Relaxed structures: P31c Si3N4(10-10) on Fd-3m MgAl2O4(110)

1 cell of Si3N4(10-10) on 1 of MgAl2O4(110), with [0001] along [1-10]; the film is strained by +4.1% and +1.6% in the plane and −1.8% along its normal. The learned potential PET-MAD placed the film on the substrate, for up to three pairs of terminations. DFT then relaxed up to 6 Å on each side of the interface, with the rest of the substrate held and the rest of the film rigid, and the same atoms of each slab alone.

The strained slab of P31c Si3N4(10-10) alone (48 N and 36 Si atoms), relaxed in r2SCAN+rVV10:
84
Lattice="5.7005 0 0 0 8.0617 0 0 0 33.6" pbc="T T F"
N 5.303 2.461 6.75
N 5.691 7.68 6.972
N 1.241 4.967 7.369
Si 5.003 0.99 7.464
Si 0.382 3.547 7.651
Si 0.221 6.387 7.965
Si 2.665 5.386 8.618
N 4.255 6.216 8.854
N 4.068 1.072 8.955
N 1.51 6.561 9.135
N 5.681 3.384 9.314
N 2.786 3.811 9.459
Si 4.134 2.674 9.729
Si 4.125 7.648 9.989
Si 1.281 3.695 10.404
Si 1.286 6.783 10.779
N 5.639 7.891 10.954
N 2.861 7.424 11.231
N 4.316 2.263 11.41
N 1.052 5.125 11.355
N 1.462 2.371 11.507
Si 0.06 1.353 11.826
Si 2.945 2.414 12.449
Si 1.359 4.869 13.024
Si 2.973 7.434 12.974
N 2.905 4.023 13.229
N 0.137 1.044 13.534
N 2.992 1.041 13.525
N 1.529 6.57 13.511
N 4.38 6.57 13.546
N 0.054 4.02 13.839
Si 4.212 4.872 14.04
Si 0.122 7.436 14.083
Si 0.128 2.424 14.623
Si 2.987 1.379 15.227
N 1.537 2.29 15.614
N 4.367 2.382 15.587
N 3.888 5.109 15.726
N 0.013 7.379 15.819
N 2.888 7.92 16.107
Si 4.17 6.728 16.354
Si 4.179 3.7 16.729
Si 1.325 7.731 16.919
Si 1.319 2.695 17.295
N 0.041 3.893 17.54
N 2.865 3.349 17.825
N 1.039 1.076 17.925
N 4.382 6.322 18.037
N 1.521 6.411 18.058
Si 0.137 5.413 18.419
Si 2.976 6.457 19.03
Si 1.359 0.838 19.612
Si 2.973 3.403 19.561
N 2.905 8.053 19.816
N 1.529 2.539 20.099
N 4.38 2.539 20.133
N 0.137 5.074 20.121
N 2.992 5.072 20.112
N 0.054 8.05 20.427
Si 4.212 0.841 20.628
Si 0.122 3.405 20.67
Si 0.128 6.455 21.21
Si 2.984 5.407 21.8
N 1.522 6.293 22.211
N 4.358 6.417 22.174
N 3.893 1.083 22.313
N 0.018 3.36 22.413
N 2.884 3.893 22.684
Si 4.153 2.718 22.932
Si 4.113 7.717 23.311
Si 1.351 3.701 23.537
Si 1.324 6.662 23.895
N 0.016 7.865 24.132
N 2.841 7.348 24.404
N 1.603 2.272 24.54
Si 0.18 1.423 24.579
N 4.445 2.296 24.589
N 1.09 5.078 24.575
Si 3.062 2.348 25.751
Si 1.938 5.032 26.118
Si 2.722 7.638 26.158
N 2.951 3.838 26.428
N 3.168 1.011 26.702
N 1.815 6.491 26.847

The interface (28 Al, 14 Mg, 48 N, 56 O and 36 Si atoms), relaxed in r2SCAN+rVV10:
182
Lattice="5.7005 0 0 0 8.0617 0 0 0 53.76" pbc="T T F"
O 3.697 4.549 7.382
O 2.929 1.198 7.587
Al 3.006 3.001 7.715
O 1.476 2.97 8.645
Mg 5.477 4.125 8.634
Mg 2.95 5.984 8.581
O 1.402 7.169 8.79
Al 1.571 0.89 8.861
O 4.378 7.204 8.898
Al 4.166 0.88 9.003
O 4.21 2.736 9.046
O 0.067 0.906 9.922
Al 0.059 6.991 10.074
O 2.78 1.151 10.204
Al 2.868 3.035 10.349
O 2.862 4.902 10.329
O 0.004 5.119 10.302
Mg 0.008 1.99 11.586
O 1.563 3.14 11.643
Al 1.419 5.048 11.61
Al 4.286 5.063 11.623
O 1.259 6.923 11.614
O 4.456 6.942 11.635
O 4.139 3.13 11.695
Mg 2.849 7.974 11.689
O 2.85 4.93 12.897
O 0 5.147 12.897
Al 2.85 3.023 13.05
Al 0 7.054 13.05
O 0 0.899 13.204
O 2.85 1.116 13.204
Al 1.425 1.008 14.476
Al 4.275 1.008 14.476
O 1.578 2.915 14.476
O 4.122 2.915 14.476
Mg 0 4.031 14.476
Mg 2.85 6.046 14.476
O 1.272 7.162 14.476
O 4.429 7.162 14.476
O 0 0.899 15.748
O 2.85 1.116 15.748
Al 2.85 3.023 15.901
Al 0 7.054 15.901
O 2.85 4.93 16.054
O 0 5.147 16.054
Mg 2.85 0 17.326
Mg 0 2.015 17.326
O 1.578 3.131 17.326
O 4.122 3.131 17.326
Al 1.425 5.039 17.326
Al 4.275 5.039 17.326
O 1.272 6.946 17.326
O 4.429 6.946 17.326
O 2.85 4.93 18.598
O 0 5.147 18.598
Al 2.85 3.023 18.751
Al 0 7.054 18.751
O 0 0.899 18.904
O 2.85 1.116 18.904
Al 1.425 1.008 20.176
Al 4.275 1.008 20.176
O 1.578 2.915 20.176
O 4.122 2.915 20.176
Mg 0 4.031 20.176
Mg 2.85 6.046 20.176
O 1.272 7.162 20.176
O 4.429 7.162 20.176
O 0 0.899 21.448
O 2.85 1.116 21.448
Al 2.85 3.023 21.601
Al 0 7.054 21.601
O 2.85 4.93 21.754
O 0 5.147 21.754
O 4.149 3.089 22.949
Mg 2.86 0.011 22.963
O 1.558 3.072 22.986
Al 1.409 4.979 23.014
Al 4.297 4.981 23.027
O 1.298 6.935 23.125
Mg 0.002 1.935 23.191
O 4.437 6.938 23.15
O 2.834 4.833 24.152
Al 2.857 2.942 24.399
O 0.034 5.163 24.38
O 2.892 1.028 24.564
Al 0.08 7.044 24.615
O 0.095 0.824 24.888
Mg 2.89 6.288 25.276
O 4.289 2.847 25.606
Al 4.221 1.041 25.831
O 1.63 2.954 25.832
Mg 5.693 4.09 26.064
O 1.42 7.167 26.111
O 4.418 7.219 26.091
Al 1.508 1.136 26.358
O 3.57 4.973 26.555
O 3.111 1.341 27.141
Al 3.082 3.239 27.139
Si 4.184 6.164 27.465
N 0.075 5.745 27.945
Si 1.274 7.024 27.854
N 0.795 0.57 28.158
N 2.867 6.601 28.425
N 1.661 3.541 28.523
N 4.364 3.509 28.574
Si 0.16 4.242 28.968
Si 2.987 3.381 29.61
Si 1.23 0.957 29.864
Si 2.901 6.44 30.155
N 2.796 1.735 30.273
N 1.409 7.301 30.487
N 0.117 4.739 30.636
N 2.963 4.781 30.684
N 4.325 7.276 30.66
N 5.669 1.788 30.818
Si 4.127 0.926 31.1
Si 0.07 6.412 31.166
Si 0.096 3.35 31.695
Si 2.954 4.406 32.348
N 4.339 3.397 32.683
N 1.499 3.486 32.711
N 3.867 0.691 32.81
N 5.679 6.476 32.907
N 2.846 5.937 33.204
Si 4.128 7.129 33.45
Si 4.137 2.095 33.825
Si 1.283 6.127 34.015
Si 1.278 3.1 34.392
N 0 1.902 34.636
N 2.824 2.447 34.921
N 0.998 4.72 35.021
N 4.341 7.535 35.133
N 1.479 7.447 35.154
Si 0.095 0.383 35.515
Si 2.934 7.401 36.127
Si 2.931 2.392 36.657
Si 1.318 4.958 36.708
N 2.864 5.804 36.912
N 0.095 0.721 37.218
N 2.95 0.724 37.208
N 1.488 3.257 37.195
N 4.338 3.256 37.23
N 0.013 5.807 37.523
Si 4.17 4.955 37.724
Si 0.08 2.391 37.767
Si 0.086 7.403 38.306
Si 2.945 0.386 38.91
N 4.326 7.444 39.271
N 1.495 7.536 39.297
N 3.847 4.718 39.41
N 5.672 2.448 39.503
N 2.846 1.906 39.791
Si 4.128 3.099 40.038
Si 4.137 6.126 40.412
Si 1.283 2.096 40.602
Si 1.278 7.131 40.979
N 0 5.933 41.223
N 2.824 6.478 41.508
N 0.998 0.689 41.608
N 1.49 3.419 41.687
N 4.341 3.481 41.708
Si 0.1 4.377 42.062
Si 2.913 3.357 42.692
Si 2.893 6.382 43.219
Si 1.293 0.943 43.348
N 2.798 1.871 43.625
N 0.126 4.706 43.732
N 2.889 4.729 43.74
N 1.456 7.258 43.729
N 4.234 7.067 44.027
N 0.048 1.794 44.247
Si 0.064 6.356 44.174
Si 4.035 1.634 44.93
Si 0.124 3.398 44.898
Si 3.012 4.309 45.405
N 4.276 3.261 45.632
Si 4.001 7.158 45.824
N 1.385 3.92 46.004
N 5.637 6.412 46.006
N 3.647 0.625 46.174
N 2.923 5.861 46.3
Si 1.27 5.565 46.421

The strained slab of P31c Si3N4(10-10) alone (48 N and 36 Si atoms), relaxed in r2SCAN+rVV10:
84
Lattice="5.7005 0 0 0 8.0617 0 0 0 32" pbc="T T F"
Si 4.147 5.593 6.757
N 0.096 5.891 6.901
N 0.812 0.644 7.023
N 4.259 3.952 7.197
N 2.817 6.439 7.193
Si 1.186 7.179 7.383
N 1.453 3.288 7.569
Si 0.186 4.34 7.796
Si 1.206 1.66 8.264
Si 3.003 3.422 8.296
N 2.924 1.808 8.937
Si 2.95 6.371 9.017
N 1.414 7.071 9.173
N 0.055 4.744 9.47
N 2.997 4.719 9.476
N 4.337 7.277 9.456
N 5.662 1.904 9.551
Si 4.17 0.961 9.835
Si 0.068 6.398 9.983
Si 0.075 3.374 10.513
Si 2.957 4.385 11.148
N 4.351 3.428 11.527
N 1.5 3.489 11.503
N 3.895 0.708 11.563
N 5.696 6.5 11.704
N 2.855 5.943 11.991
Si 4.137 7.135 12.238
Si 4.145 2.101 12.612
Si 1.291 6.132 12.802
Si 1.286 3.106 13.179
N 0.008 1.908 13.423
N 2.832 2.452 13.708
N 1.006 4.725 13.809
N 1.488 7.452 13.942
N 4.349 7.541 13.92
Si 0.103 0.389 14.302
Si 2.942 7.406 14.914
Si 2.939 2.398 15.445
Si 1.326 4.964 15.495
N 2.872 5.809 15.7
N 0.103 0.727 16.005
N 2.958 0.73 15.996
N 1.496 3.262 15.982
N 4.347 3.262 16.017
N 0.021 5.812 16.31
Si 4.178 4.96 16.511
Si 0.088 2.397 16.554
Si 0.095 7.408 17.093
Si 2.953 0.392 17.698
N 4.334 7.45 18.058
N 1.504 7.542 18.085
N 3.855 4.723 18.197
N 5.68 2.453 18.29
N 2.855 1.912 18.578
Si 4.137 3.104 18.825
Si 4.145 6.132 19.2
Si 1.291 2.101 19.39
Si 1.286 7.137 19.766
N 0.008 5.939 20.011
N 2.832 6.483 20.296
N 1.006 0.694 20.396
N 1.498 3.425 20.475
N 4.35 3.486 20.496
Si 0.108 4.383 20.849
Si 2.921 3.363 21.479
Si 2.901 6.388 22.007
Si 1.301 0.949 22.135
N 2.806 1.877 22.412
N 0.134 4.711 22.519
N 2.897 4.734 22.528
N 1.464 7.264 22.516
N 4.242 7.072 22.814
N 0.056 1.799 23.035
Si 0.072 6.362 22.961
Si 4.043 1.64 23.717
Si 0.132 3.404 23.685
Si 3.02 4.315 24.192
N 4.285 3.266 24.419
Si 4.009 7.164 24.611
N 1.393 3.926 24.792
N 5.645 6.418 24.793
N 3.655 0.631 24.961
N 2.932 5.866 25.087
Si 1.278 5.571 25.208
